Relaxed structures from a DFT study of N on O's site next to a vacancy of Ga in Ga2O3 (C2/m); on the Ga site with 4 O at a mean 1.84 Å and the O site with 3 Ga at a mean 1.91 Å

They can include metastable forms, forms that only their symmetry keeps from distorting, and reference structures, such as a clean host or a free molecule. Many lattices were held, and may come from another functional. Learned potentials proposed many of the starting structures, and made any amorphous part.

A supercell with the defect (67 Ga, 1 N and 101 O atoms, charge +3, net moment 1 μB), relaxed in HSE06:
169
Lattice="-3.3507 -4.5598 -11.2842 -1.3888 -12.1593 5.641 -10.8679 6.0797 -5.6454" pbc="T T T"
Ga -13.513 1.509 -15.309
O -13.072 -4.58 -13.52
O -13.047 -1.546 -13.52
O -13.047 1.48 -13.537
Ga -10.154 -3.048 -12.941
Ga -10.164 -0.007 -12.945
O -9.174 -1.53 -12.639
Ga -13.403 -3.058 -12.36
Ga -13.402 -0.037 -12.366
Ga -13.407 -6.092 -12.347
Ga -7.345 -4.389 -12.085
O -11.502 -6.085 -11.67
O -5.441 -4.612 -11.699
O -11.507 -3.054 -11.674
O -11.518 0.015 -11.662
O -7.486 -6.072 -11.014
O -13.569 -4.561 -10.952
O -13.571 -1.508 -10.954
O -13.566 -7.609 -10.921
O -7.456 -2.98 -10.823
Ga -5.516 -6.079 -10.268
Ga -11.693 -4.566 -10.254
Ga -11.671 1.529 -10.262
Ga -11.673 -10.675 -10.23
Ga -11.681 -7.617 -10.247
Ga -5.532 -2.983 -10.17
Ga -11.705 -1.507 -10.247
O -3.627 -6.09 -9.951
O -9.763 -4.56 -9.953
O -9.752 -7.624 -9.946
O -9.802 -1.491 -9.905
O -9.778 1.548 -9.91
Ga -8.838 -9.172 -9.559
Ga -8.81 -6.089 -9.619
Ga -8.855 -3.014 -9.573
Ga -8.799 0.019 -9.625
O -11.976 -12.219 -9.086
O -12.007 -9.138 -9.079
O -5.908 -7.59 -9.118
O -12.023 -6.095 -9.093
O -5.888 -4.559 -9.109
O -12.026 -3.042 -9.107
O -12.078 0.031 -9.098
O -12.07 3.066 -9.101
O -5.872 -1.482 -9.033
O -8.324 -6.066 -7.859
O -8.329 -12.157 -7.846
O -8.322 -9.114 -7.819
O -8.364 -3.032 -7.821
O -8.353 0.004 -7.844
Ga -5.448 -13.7 -7.291
Ga -5.439 -10.659 -7.281
Ga -11.566 -9.113 -7.297
Ga -5.436 -7.606 -7.334
Ga -11.591 -6.099 -7.31
Ga -5.45 -4.571 -7.321
Ga -11.614 -3.047 -7.322
Ga -5.426 -1.508 -7.261
Ga -11.62 0.016 -7.32
Ga -11.578 3.049 -7.327
O -4.455 -12.184 -7.007
O -10.585 -10.633 -6.996
O -4.452 -9.128 -7.05
O -10.574 -7.595 -7.007
O -4.449 -6.083 -7.049
O -10.622 -4.568 -7.022
O -4.471 -3.054 -6.967
O -10.646 -1.513 -7.039
O -10.613 1.528 -7.033
O -10.567 4.554 -7.035
Ga -2.547 -3.118 -6.779
Ga -8.66 -13.626 -6.672
Ga -8.664 -10.628 -6.671
Ga -8.655 -7.583 -6.675
Ga -8.714 -4.567 -6.693
Ga -8.76 -1.507 -6.723
Ga -8.704 1.531 -6.704
O -6.784 -13.693 -5.976
O -6.773 -10.636 -5.986
O -12.956 -9.05 -6.015
O -6.756 -7.552 -6.016
O -12.968 -6.155 -6.012
O -6.773 -4.488 -6.001
O -6.796 -1.517 -5.971
O -6.776 1.449 -5.982
O -8.83 -12.141 -5.262
O -8.806 -9.091 -5.267
O -8.803 -6.034 -5.279
O -2.684 -4.521 -5.322
O -8.92 -3.026 -5.284
O -8.921 -0.021 -5.294
O -8.808 2.999 -5.28
O -2.957 -1.522 -5.18
Ga -6.936 -12.122 -4.57
Ga -6.924 -9.079 -4.592
Ga -12.984 -7.602 -4.575
Ga -6.876 -6.025 -4.619
Ga -7.111 -2.995 -4.644
Ga -7.116 -0.037 -4.638
Ga -6.893 2.991 -4.605
O -5.02 -15.196 -4.257
O -5.017 -9.055 -4.293
O -11.117 -7.597 -4.26
O -4.953 -5.926 -4.275
O -11.189 -4.6 -4.271
O -11.225 -1.54 -4.276
N -3.93 -1.526 -4.284
O -11.188 1.527 -4.297
O -5.023 -12.132 -4.244
O -4.654 -2.632 -4.168
O -4.646 -0.419 -4.142
Ga -4.04 -13.659 -3.985
Ga -4.046 -10.588 -4.023
Ga -10.134 -9.121 -3.973
Ga -4.042 -7.518 -4.007
Ga -10.131 -6.075 -3.975
Ga -10.254 -3.054 -3.97
Ga -10.258 -0.018 -3.98
Ga -10.162 3.027 -4.004
Ga -3.888 -4.444 -3.94
O -7.23 -7.53 -3.454
O -7.153 -4.466 -3.464
O -7.165 1.431 -3.454
O -7.274 -10.602 -3.426
O -7.271 -1.516 -3.448
O -3.663 -13.678 -2.167
O -3.578 -10.598 -2.244
O -9.686 -9.127 -2.2
O -3.583 -7.579 -2.228
O -9.672 -6.08 -2.207
O -3.592 -4.506 -2.153
O -9.719 -3.055 -2.221
O -3.587 1.48 -2.136
Ga -6.838 -10.618 -1.655
Ga -6.819 -7.574 -1.671
Ga -6.806 -4.533 -1.662
Ga -6.815 -1.509 -1.671
O -5.844 -9.104 -1.372
O -5.829 -6.053 -1.369
O -11.97 -4.58 -1.369
O -5.773 -3.004 -1.431
O -5.769 -0.018 -1.426
O -5.858 -12.134 -1.291
Ga -3.942 -12.082 -1.133
Ga -3.94 -9.095 -1.071
Ga -10.034 -7.607 -1.052
Ga -10.044 -4.568 -1.052
Ga -3.933 -6.114 -1.048
Ga -4 -3.196 -0.813
O -2.068 -9.142 -0.363
O -8.142 -7.634 -0.359
O -2.074 -6.061 -0.353
O -8.144 -4.55 -0.375
O -2.106 -2.964 -0.434
O -4.082 -10.683 0.338
O -10.194 -6.096 0.349
O -4.111 -7.625 0.358
O -4.115 -4.609 0.442
Ga -2.212 -10.662 1.038
Ga -2.253 -7.633 1.066
Ga -2.212 -4.61 1.107
O -6.355 -9.275 1.392
O -6.422 -6.144 1.381
Ga -5.285 -10.756 1.72
Ga -5.449 -7.683 1.666
O -2.597 -12.197 2.199
O -2.589 -9.165 2.22
O -2.562 -6.114 2.231
Ga -2.085 -12.168 3.968
